Relaxed structures from a DFT study of the Σ5 (001) twist grain boundary in fluorite CoSi2

They can include metastable forms and reference structures, such as a clean host or a free molecule. Learned potentials proposed many of the starting structures, and made any amorphous part.

One form of the boundary (48 Co and 96 Si atoms), relaxed in r2SCAN:
144
Lattice="8.4046 0 -0.0009 0 8.4046 -0.0058 3.4391 -1.4495 26.1716" pbc="T T T"
Co 1.685 0.806 0.003
Co 5.01 2.513 -0.004
Co 0 4.202 0
Co 3.391 5.873 0.003
Co 6.717 7.581 -0.003
Si 8.399 0.002 1.338
Si 5.892 0.861 1.326
Si 3.351 1.701 1.343
Si 0.849 2.52 1.32
Si 6.707 3.367 1.316
Si 1.695 5.039 1.308
Si 7.547 5.879 1.313
Si 5.063 6.702 1.339
Si 2.519 7.549 1.323
Si 4.207 4.203 1.371
Co 0.819 6.677 2.646
Co 4.218 0 2.655
Co 7.567 1.727 2.665
Co 2.493 3.384 2.688
Co 5.92 5.018 2.703
Si 8.393 -0.008 3.915
Si 2.484 7.602 3.887
Si 5.9 0.839 3.962
Si 3.356 1.704 3.959
Si 0.794 2.578 4.01
Si 4.191 4.23 4.047
Si 1.688 5.044 4.015
Si 7.619 5.818 4.029
Si 5.111 6.731 3.951
Si 6.726 3.365 4.065
Co 1.685 0.861 5.237
Co 5.027 2.451 5.331
Co 3.361 6.075 5.274
Co 6.756 7.523 5.31
Co 8.372 4.169 5.684
Si 6.328 0.883 6.49
Si 1.905 5.114 6.541
Si 5.266 6.124 6.506
Si 1.915 7.571 6.543
Si 8.88 2.134 6.554
Si 3.119 2.183 6.553
Si 6.243 3.861 6.654
Si 7.864 6.184 6.666
Co 8.33 0.068 7.38
Co 5.022 2.003 7.795
Co 3.468 6.683 7.782
Co 1.634 3.453 7.87
Si 4.226 0.149 9.012
Si 6.725 0.97 9.034
Si 7.631 6.827 9.032
Si 9.217 1.685 9.078
Si 5.961 3.517 9.148
Si 5.088 6.017 9.145
Si 1.739 7.664 9.059
Si 3.324 2.643 9.161
Si 8.461 4.299 9.228
Si 2.553 5.131 9.169
Co 5.966 7.676 10.344
Co 2.523 0.918 10.399
Co 7.597 2.605 10.414
Co 4.279 4.332 10.433
Co 9.245 6.028 10.406
Si 4.246 0.101 11.702
Si 6.757 0.93 11.747
Si 3.389 2.616 11.74
Si 9.276 1.782 11.761
Si 5.935 3.457 11.784
Si 8.443 4.311 11.781
Si 2.541 5.154 11.75
Si 5.105 6.028 11.761
Si 7.598 6.85 11.779
Si 1.71 7.669 11.776
Co 8.429 0.114 13.105
Co 5.074 1.77 13.073
Co 10.123 3.469 13.085
Co 6.767 5.168 13.098
Co 3.412 6.823 13.066
Si 10.131 -0.732 14.395
Si 4.243 0.087 14.392
Si 6.736 0.909 14.41
Si 9.3 1.783 14.421
Si 3.397 2.626 14.39
Si 5.906 3.48 14.387
Si 8.451 4.321 14.431
Si 2.565 5.155 14.41
Si 5.084 6.007 14.424
Si 7.595 6.836 14.469
Co 7.562 2.605 15.738
Co 5.874 -0.739 15.827
Co 2.595 0.909 15.765
Co 4.244 4.333 15.757
Co 9.318 6.019 15.772
Si 3.38 2.638 16.943
Si 6.753 0.92 17.026
Si 9.288 1.806 17.002
Si 5.88 3.42 17.023
Si 8.517 4.294 17.01
Si 10.102 -0.726 17.112
Si 4.21 0.11 17.139
Si 2.623 5.252 17.093
Si 5.116 5.967 17.137
Si 7.615 6.788 17.158
Co 10.207 3.484 18.301
Co 8.373 0.254 18.389
Co 6.819 4.934 18.376
Co 3.511 6.869 18.791
Si 3.977 0.753 19.505
Si 5.598 3.076 19.517
Si 9.926 -0.634 19.628
Si 9.935 1.823 19.63
Si 2.961 4.803 19.617
Si 8.721 4.754 19.618
Si 6.575 0.813 19.665
Si 5.513 6.054 19.681
Co 3.469 2.768 20.486
Co 6.814 4.486 20.84
Co 5.085 -0.585 20.861
Co 8.48 0.862 20.897
Co 10.156 6.076 20.934
Si 4.222 1.12 22.141
Si 7.649 2.708 22.124
Si 5.115 3.572 22.106
Si 6.729 0.206 22.22
Si 10.153 1.893 22.156
Si 11.047 4.359 22.161
Si 8.485 5.233 22.212
Si 5.94 6.098 22.209
Si 9.357 -0.665 22.284
Si 3.447 6.945 22.256
Co 11.022 0.261 23.525
Co 5.921 1.919 23.468
Co 9.347 3.553 23.483
Co 4.274 5.21 23.506
Co 7.623 6.937 23.515
Si 9.322 -0.612 24.848
Si 6.778 0.235 24.832
Si 7.634 2.734 24.799
Si 8.49 5.237 24.828
Si 5.949 6.076 24.845
Si 3.442 6.935 24.833
Si 4.294 1.058 24.858
Si 10.146 1.899 24.863
Si 5.134 3.571 24.855
Si 10.992 4.418 24.851

One form of the boundary (55 Co and 110 Si atoms), relaxed in r2SCAN:
165
Lattice="8.4046 0 -0.0017 0 8.4046 -0.0031 2.3797 -1.0848 29.5448" pbc="T T T"
Co 1.685 0.837 0.002
Co 5.034 2.516 0.002
Co 0 4.202 0
Co 3.365 5.878 -0.002
Co 6.714 7.556 -0.002
Si 8.403 0.008 1.325
Si 5.901 0.852 1.323
Si 3.359 1.69 1.329
Si 0.841 2.523 1.326
Si 6.727 3.354 1.331
Si 4.207 4.209 1.335
Si 1.676 5.049 1.329
Si 7.555 5.879 1.317
Si 5.051 6.706 1.331
Si 2.512 7.553 1.333
Co 4.222 0.005 2.648
Co 7.575 1.684 2.68
Co 2.511 3.37 2.68
Co 5.915 5.025 2.688
Co 0.794 6.721 2.677
Si 2.5 7.597 3.926
Si 8.397 -0.001 4.006
Si 5.896 0.845 3.981
Si 3.388 1.687 3.966
Si 0.824 2.544 3.991
Si 6.725 3.346 4.043
Si 4.235 4.145 3.963
Si 1.595 5.024 3.98
Si 5.111 6.746 3.957
Si 7.546 5.902 4.059
Co 3.356 5.872 5.141
Co 1.724 0.853 5.33
Co 5.054 2.463 5.405
Co 6.719 7.621 5.448
Co 8.341 4.222 5.471
Si 1.006 2.515 6.509
Si 4.103 4.211 6.531
Si 4.948 6.712 6.515
Si 8.578 -0.094 6.597
Si 1.728 5.104 6.559
Si 2.669 7.596 6.551
Si 5.619 0.795 6.725
Si 3.344 1.725 6.745
Si 6.539 3.512 6.724
Si 7.584 5.88 6.801
Co 2.522 3.449 7.996
Co 1.208 6.76 8.036
Co 6.848 7.826 8.003
Co 8.288 3.357 8.146
Co 5.447 5.186 8.051
Si 5.098 0.629 9.256
Si 7.496 1.501 9.308
Si 4.336 3.452 9.35
Si 3.295 5.811 9.278
Si 2.344 -0.201 9.426
Si 9.13 5.005 9.526
Si 1.426 2.383 9.559
Si 6.74 4.1 9.6
Si 5.878 6.597 9.69
Si 8.273 7.403 9.716
Co 5.78 2.297 10.63
Co 2.521 4.11 10.605
Co 4.086 7.52 10.658
Co 9.164 0.728 10.788
Co 7.488 5.742 11.031
Si 4.128 3.212 12.036
Si 3.297 5.773 12.039
Si 2.453 -0.118 12.116
Si 4.952 0.727 12.107
Si 7.458 1.549 12.094
Si 1.647 2.427 12.092
Si 6.593 3.961 12.127
Si 9.279 4.875 12.12
Si 5.721 6.641 12.17
Si 8.365 7.486 12.216
Co 3.29 1.574 13.44
Co 8.339 3.226 13.411
Co 4.936 4.89 13.405
Co 1.651 6.581 13.44
Co 6.63 -0.11 13.45
Si 2.445 -0.114 14.763
Si 4.965 0.736 14.78
Si 7.478 1.569 14.764
Si 1.605 2.401 14.777
Si 4.131 3.231 14.787
Si 6.647 4.078 14.758
Si 9.174 4.908 14.768
Si 3.301 5.74 14.781
Si 5.814 6.573 14.765
Si 8.333 7.423 14.782
Co 9.127 0.728 16.104
Co 5.843 2.419 16.14
Co 2.439 4.083 16.134
Co 7.489 5.735 16.105
Co 4.148 7.419 16.095
Si 2.413 -0.178 17.328
Si 5.057 0.667 17.375
Si 1.5 2.433 17.425
Si 4.185 3.347 17.418
Si 5.826 6.581 17.438
Si 8.325 7.427 17.429
Si 7.482 1.536 17.506
Si 6.65 4.096 17.509
Si 9.131 4.882 17.453
Si 3.32 5.76 17.451
Co 3.291 1.567 18.514
Co 1.614 6.58 18.757
Co 6.693 -0.211 18.887
Co 8.258 3.199 18.94
Co 4.999 5.012 18.915
Si 2.505 -0.095 19.829
Si 4.901 0.712 19.855
Si 4.038 3.209 19.945
Si 1.648 2.303 20.019
Si 9.353 4.926 19.986
Si 8.435 7.51 20.119
Si 6.443 3.857 20.195
Si 3.282 5.807 20.237
Si 7.484 1.498 20.267
Si 5.681 6.68 20.289
Co 2.49 3.951 21.399
Co 3.931 -0.517 21.542
Co 9.571 0.549 21.509
Co 5.331 2.123 21.494
Co 8.257 3.86 21.549
Si 3.194 1.429 22.744
Si 4.239 3.797 22.821
Si 7.435 5.584 22.8
Si 5.16 6.514 22.82
Si 2.201 7.403 22.947
Si 8.11 -0.287 22.994
Si 5.83 0.597 23.03
Si 9.05 2.205 22.985
Si 6.676 3.097 23.014
Si 9.773 4.794 23.036
Co 4.059 -0.313 24.097
Co 2.437 3.087 24.074
Co 5.725 4.846 24.139
Co 9.054 6.456 24.214
Co 7.423 1.437 24.404
Si 3.232 1.406 25.485
Si 4.053 3.963 25.502
Si 2.381 7.309 25.538
Si 8.279 -0.288 25.619
Si 5.668 0.563 25.588
Si 9.184 2.285 25.565
Si 6.543 3.164 25.581
Si 9.955 4.765 25.554
Si 7.39 5.622 25.579
Si 4.882 6.463 25.564
Co 9.984 0.588 26.868
Co 4.863 2.283 26.857
Co 8.267 3.938 26.865
Co 3.204 5.624 26.865
Co 6.557 7.304 26.897
Si 8.266 -0.244 28.212
Si 5.727 0.602 28.214
Si 3.223 1.43 28.228
Si 9.102 2.26 28.216
Si 6.571 3.1 28.209
Si 4.051 3.955 28.214
Si 9.938 4.786 28.219
Si 7.42 5.618 28.216
Si 4.878 6.457 28.222
Si 2.376 7.301 28.22

The cleaved cell (6 Co and 12 Si atoms, net moment 0.3 μB), relaxed in r2SCAN with forces of up to 0.11 eV/Å left:
18
Lattice="3.3618 1.6809 0 -1.6809 3.3618 0 0 0 28.9466" pbc="T T F"
Co 0.838 2.523 7.24
Si 1.678 0.843 8.461
Si 2.518 3.364 8.461
Co 3.359 1.683 9.812
Si 1.678 0.843 11.118
Si 2.518 3.364 11.118
Co 0.838 2.523 12.438
Si 1.678 0.843 13.783
Si 2.518 3.364 13.783
Co 3.359 1.683 15.099
Si 1.678 0.843 16.421
Si 2.518 3.364 16.421
Co 0.838 2.523 17.763
Si 1.678 0.843 19.082
Si 2.518 3.364 19.082
Co 3.359 1.683 20.413
Si 1.678 0.843 21.707
Si 2.518 3.364 21.707
